Relaxed point defects in SrSiO3 (P21/c)

Each is one defect in a periodic cell, named by the atoms that it adds and removes. Nearby atoms may have rearranged, and its site needn't be the most stable one. Unless it was free, the lattice is the bulk crystal's, which may come from another functional.

One interstitial Fe atom (FeO48Si16Sr16, charge -3, atomic moments summing to 1.1 μB), loosely relaxed in r2SCAN:
81
Lattice="7.4762 -6.0792 0.011 7.4762 6.0792 0.011 1.3358 0 12.0194" pbc="T T T"
O 7.188 2.524 0.031
Fe 11.369 -2.84 0.248
O 9.121 -0.589 0.39
O 9.634 2.624 0.364
O 9.396 -3.202 0.611
O 2.706 -0.844 0.658
Si 6.019 3.408 0.871
O 6.58 4.965 1.034
Si 5.696 -2.531 1.204
Sr 8.298 -5.429 1.413
Si 9.518 -1.747 1.43
Si 10.079 3.821 1.402
O 6.282 -1.066 1.457
O 11.124 -1.707 1.82
Sr 4.491 0.6 1.762
Sr 7.989 0.933 1.795
O 6.472 -3.761 1.878
O 4.156 -2.673 1.888
Sr 12.08 0.504 1.933
O 6.098 2.558 2.306
O 9.195 3.866 2.736
O 8.828 -1.722 2.859
O 2.543 1.04 3.19
O 10.005 1.068 3.258
O 7.575 -5.54 4.065
Sr 7.148 -2.496 4.2
O 7.581 0.646 4.245
Sr 7.238 3.627 4.203
Sr 10.975 -2.477 4.284
O 12.819 -0.723 4.305
O 5.336 -0.705 4.433
Si 1.681 0.88 4.525
Sr 10.975 3.585 4.499
Si 9.204 0.902 4.63
O 12.843 1.946 4.836
Si 13.588 0.53 4.923
O 5.372 1.978 5.022
Si 6.099 0.555 5.054
O 9.124 -3.85 5.377
O 2.128 -0.459 5.392
O 9.728 -0.418 5.448
O 9.219 2.217 5.53
O 14.069 0.394 6.496
O 7.173 -2.268 6.643
O 6.609 0.347 6.625
O 7.132 3.857 6.64
O 10.932 -2.019 7.026
Si 2.645 -0.551 6.99
Si 10.245 -0.578 7.02
O 3.384 -1.971 7.12
O 3.431 0.747 7.419
Si 7.193 -0.923 7.507
Si 14.562 -0.858 7.465
Sr 5.331 -3.644 7.606
O 11.048 0.665 7.603
Sr 5.298 2.456 7.562
Sr 9.15 -3.611 7.934
O 8.792 -0.57 7.88
O 8.674 5.589 7.869
Sr 9.089 2.421 8.074
O 13.694 -0.878 8.79
O 6.455 -1.077 8.892
O 7.273 -4.165 9.374
O 7.06 2.235 9.374
O 4.549 1.703 9.72
O 10.164 -2.453 10.03
O 12.322 2.701 9.964
Sr 4.395 -0.777 10.174
Sr 11.729 -0.357 10.175
O 9.777 3.933 10.2
O 9.856 1.238 10.278
Sr 15.462 -0.436 10.501
Si 6.238 -3.872 10.586
Si 6.035 1.998 10.626
Sr 8.263 -0.696 10.655
Si 10.896 -3.672 10.839
O 9.938 -5.007 11.003
Si 9.872 2.613 11.1
O 6.308 0.529 11.337
O 13.543 0.87 11.508
O 6.847 -2.674 11.591

One interstitial Fe atom (FeO48Si16Sr16, charge -1, atomic moments summing to 2.8 μB), loosely relaxed in r2SCAN:
81
Lattice="7.4762 -6.0792 0.011 7.4762 6.0792 0.011 1.3358 0 12.0194" pbc="T T T"
Fe 8.105 -1.939 0.25
O 2.504 -0.737 0.546
O 9.634 2.706 0.465
O 10.018 -0.88 0.631
O 2.935 2.202 0.666
Si 5.608 -2.51 1.144
Si 5.753 3.651 1.133
O 6.483 -1.128 1.203
O 6.568 5.044 1.169
Si 10.114 -2.387 1.373
Si 10.015 4.01 1.416
Sr 8.322 -5.236 1.508
Sr 8.313 0.79 1.5
Sr 4.496 0.583 1.8
O 6.445 2.369 1.808
O 6.226 -3.766 1.918
O 4.139 -2.25 1.884
O 11.789 -2.19 1.95
Sr 12.014 0.386 1.932
O 9.357 -2.334 2.822
O 9.207 3.973 2.782
O 10.071 1.038 3.23
O 2.623 0.873 3.293
Sr 7.314 -2.526 4.107
O 7.663 0.56 4.106
Sr 7.267 3.621 4.131
O 7.644 -5.414 4.177
O 5.421 -0.727 4.22
O 12.9 -0.673 4.31
Sr 3.557 -2.408 4.467
Sr 11.078 -2.436 4.508
Si 1.778 0.883 4.632
Si 9.238 0.918 4.582
O 5.444 1.974 4.791
Si 6.151 0.537 4.862
O 12.88 1.998 4.931
Si 13.632 0.582 4.973
O 9.184 2.261 5.438
O 9.3 -3.863 5.513
O 2.195 -0.433 5.545
O 9.766 -0.359 5.485
O 7.143 -2.269 6.549
O 6.511 0.362 6.472
O 14.04 0.375 6.573
O 7.078 3.827 6.616
Si 2.65 -0.575 7.132
Si 10.133 -0.515 7.101
O 3.375 -2.003 7.2
O 10.855 -1.94 7.211
Si 7.043 -0.911 7.37
Si 14.533 -0.907 7.489
Sr 5.217 2.439 7.532
Sr 12.737 2.458 7.549
O 8.606 -0.472 7.825
O 3.432 0.666 7.766
O 10.885 0.728 7.769
Sr 8.981 2.497 7.929
O 8.644 5.491 7.945
Sr 9.061 -3.61 8.044
O 6.187 -1.069 8.706
O 13.709 -1.028 8.842
O 6.969 2.035 9.247
O 7.017 -4.106 9.29
O 9.766 -2.266 10.081
Sr 11.695 -0.593 10.108
Sr 4.217 -0.464 10.116
O 12.069 2.455 10.108
O 4.577 2.615 10.162
O 9.842 3.778 10.21
Sr 7.953 -0.468 10.31
Si 6.151 -3.971 10.62
Si 6.13 2.182 10.618
Sr 8.031 5.512 10.56
O 9.9 -4.959 10.783
O 9.836 1.112 10.792
Si 10.58 2.529 10.874
Si 10.545 -3.482 11.113
O 6.158 0.752 11.351
O 13.563 0.762 11.489
O 6.736 3.414 11.543
O 6.583 -2.678 11.554

One interstitial Fe atom (FeO48Si16Sr16, charge +1, atomic moments summing to 3 μB), loosely relaxed in r2SCAN:
81
Lattice="7.4762 -6.0792 0.011 7.4762 6.0792 0.011 1.3358 0 12.0194" pbc="T T T"
O 9.862 -3.493 0.509
Fe 7.939 -2.27 0.533
O 9.592 2.69 0.479
O 2.736 -0.787 0.594
O 10.27 -0.793 0.588
Si 5.575 -2.456 1.051
Si 5.804 3.613 1.092
O 6.363 -1.038 1.218
O 6.503 5.052 1.174
Si 10.255 -2.141 1.447
Si 10.095 3.936 1.433
Sr 0.894 0.564 1.518
Sr 8.356 0.678 1.497
O 6.555 -3.623 1.602
O 6.554 2.36 1.737
O 4.176 -2.583 1.921
O 11.812 -2.453 1.949
Sr 4.573 0.658 1.909
Sr 12.105 0.572 1.956
O 9.316 -2.067 2.746
O 9.262 4.085 2.779
O 10.092 1.01 3.238
O 2.611 1.056 3.227
O 7.675 -5.511 4.112
Sr 7.316 -2.481 4.119
O 7.679 0.519 4.109
Sr 7.314 3.585 4.123
O 5.407 -0.713 4.206
O 12.904 -0.716 4.252
Sr 3.563 -2.42 4.505
Sr 11.073 -2.432 4.533
Si 1.778 0.917 4.576
Si 9.254 0.885 4.589
O 12.926 1.966 4.746
O 5.46 1.959 4.772
Si 6.172 0.523 4.872
Si 13.651 0.54 4.898
O 9.207 -3.814 5.439
O 9.2 2.238 5.434
O 2.288 -0.356 5.494
O 9.764 -0.387 5.519
O 6.551 0.348 6.48
O 14.02 0.391 6.511
O 7.078 -2.283 6.553
O 7.097 3.844 6.592
Si 10.124 -0.556 7.134
Si 2.672 -0.523 7.104
O 3.378 -1.962 7.205
O 10.841 -1.988 7.272
Si 7.037 -0.932 7.399
Si 14.536 -0.879 7.443
Sr 5.269 2.405 7.486
Sr 12.707 2.42 7.516
O 3.431 0.72 7.763
O 10.867 0.695 7.796
Sr 8.959 -3.625 7.87
O 8.616 -0.597 7.891
Sr 8.995 2.516 7.896
O 8.642 5.57 7.88
O 6.192 -1.052 8.74
O 13.72 -0.984 8.807
O 7.045 1.982 9.236
O 7.004 -4.012 9.266
O 4.647 2.617 10.048
Sr 4.269 -0.646 10.105
Sr 11.737 -0.516 10.112
O 12.007 2.419 10.089
O 9.782 3.745 10.243
Sr 7.906 -0.487 10.425
Sr 7.99 5.536 10.507
Si 6.119 -3.901 10.584
O 9.813 -2.332 10.576
Si 6.203 2.185 10.572
O 2.509 1.037 10.772
O 9.815 1.055 10.839
Si 10.721 -3.639 10.92
Si 10.525 2.491 10.897
O 6.074 0.841 11.422
O 6.442 -2.541 11.483
O 13.631 0.865 11.497
O 6.718 3.441 11.511

One interstitial Fe atom (FeO48Si16Sr16, charge +3, atomic moments summing to 4.8 μB), loosely relaxed in r2SCAN:
81
Lattice="7.4762 -6.0792 0.011 7.4762 6.0792 0.011 1.3358 0 12.0194" pbc="T T T"
O 9.651 2.728 0.437
O 9.845 -0.963 0.509
O 9.947 -3.573 0.576
O 2.899 -0.796 0.653
Fe 8.046 -2.1 0.767
Si 5.582 -2.47 0.916
O 6.456 -1.045 0.992
Si 5.817 3.714 1.083
O 6.561 5.118 1.141
O 6.753 -3.521 1.364
Si 10.315 -2.191 1.441
Si 10.191 3.908 1.436
Sr 0.996 0.472 1.534
Sr 8.381 0.948 1.537
O 6.476 2.434 1.754
O 4.294 -2.664 1.889
Sr 4.611 0.666 1.916
O 11.824 -2.184 1.983
Sr 12.227 0.63 2.097
O 9.117 -2.182 2.541
O 9.35 3.993 2.779
O 10.133 0.826 3.223
O 2.678 1.11 3.237
O 7.743 -5.534 4.098
O 5.479 -0.696 4.097
O 7.698 0.618 4.081
Sr 7.336 -2.497 4.24
Sr 7.376 3.561 4.168
O 12.976 -0.759 4.251
Sr 3.627 -2.371 4.557
Sr 11.123 -2.408 4.599
Si 1.831 0.944 4.578
Si 9.292 0.852 4.585
O 12.973 1.917 4.593
Si 6.189 0.539 4.838
O 5.454 1.965 4.778
Si 13.715 0.513 4.876
O 9.212 -3.772 5.418
O 9.321 2.216 5.408
O 9.695 -0.449 5.529
O 2.354 -0.308 5.508
O 6.551 0.297 6.437
O 14.037 0.408 6.495
O 6.974 -2.355 6.588
O 7.095 3.839 6.588
Si 10.061 -0.603 7.149
Si 2.679 -0.515 7.128
O 3.379 -1.959 7.205
O 10.811 -2.018 7.301
Si 6.975 -0.977 7.392
Si 14.525 -0.879 7.435
Sr 12.642 2.342 7.541
Sr 5.251 2.383 7.493
Sr 8.898 -3.673 7.842
O 3.416 0.718 7.829
O 10.778 0.659 7.821
O 8.559 -0.694 7.897
Sr 8.965 2.552 7.871
O 8.632 5.568 7.87
O 6.135 -1.031 8.736
O 13.685 -0.977 8.785
O 6.983 -4.155 9.291
O 7.002 2.045 9.263
Sr 11.685 -0.531 10.039
O 11.98 2.391 10.049
Sr 4.234 -0.666 10.1
O 4.565 2.706 10.087
O 9.756 3.747 10.24
Sr 7.834 -0.349 10.34
Sr 15.437 -0.5 10.495
Si 6.069 -3.962 10.577
Si 6.146 2.261 10.588
O 9.656 -2.42 10.886
O 2.514 0.992 10.866
O 9.791 1.064 10.889
Si 10.512 2.496 10.873
Si 10.707 -3.687 11.011
O 6.461 -2.55 11.383
O 6.03 0.912 11.432
O 6.622 3.528 11.543
O 13.518 0.863 11.582
